Relaxed crystal structures

YbB2 (P6/mmm), relaxed in PBE:
{"group": "P6/mmm", "cell": {"a": 3.229, "c": 3.846}, "sites": [["Yb", "1a", 0, 0, 0], ["B", "2d", "1/3", "2/3", 0.5]]}

YSi2 (P6/mmm), relaxed in PBE:
{"group": "P6/mmm", "cell": {"a": 4.103, "c": 3.955}, "sites": [["Y", "1a", 0, 0, 0], ["Si", "2d", "1/3", "2/3", 0.5]]}

BaAu2 (P6/mmm), relaxed in PBE:
{"group": "P6/mmm", "cell": {"a": 4.878, "c": 4.239}, "sites": [["Ba", "1a", 0, 0, 0], ["Au", "2d", "1/3", "2/3", 0.5]]}

BaPt2 (P6/mmm), relaxed in PBE:
{"group": "P6/mmm", "cell": {"a": 4.452, "c": 4.613}, "sites": [["Ba", "1a", 0, 0, 0], ["Pt", "2d", "1/3", "2/3", 0.5]]}

BaIr2 (P6/mmm), relaxed in PBE:
{"group": "P6/mmm", "cell": {"a": 4.263, "c": 4.995}, "sites": [["Ba", "1a", 0, 0, 0], ["Ir", "2d", "1/3", "2/3", 0.5]]}

RaPt2 (P6/mmm), relaxed in PBE:
{"group": "P6/mmm", "cell": {"a": 4.477, "c": 4.765}, "sites": [["Ra", "1a", 0, 0, 0], ["Pt", "2d", "1/3", "2/3", 0.5]]}

BaGa2 (P6/mmm), relaxed in PBE:
{"group": "P6/mmm", "cell": {"a": 4.461, "c": 5.131}, "sites": [["Ba", "1a", 0, 0, 0], ["Ga", "2d", "1/3", "2/3", 0.5]]}

BaRh2 (P6/mmm), relaxed in PBE:
{"group": "P6/mmm", "cell": {"a": 4.283, "c": 4.896}, "sites": [["Ba", "1a", 0, 0, 0], ["Rh", "2d", "1/3", "2/3", 0.5]]}

SrPt2 (P6/mmm), relaxed in PBE:
{"group": "P6/mmm", "cell": {"a": 4.407, "c": 4.309}, "sites": [["Sr", "1a", 0, 0, 0], ["Pt", "2d", "1/3", "2/3", 0.5]]}
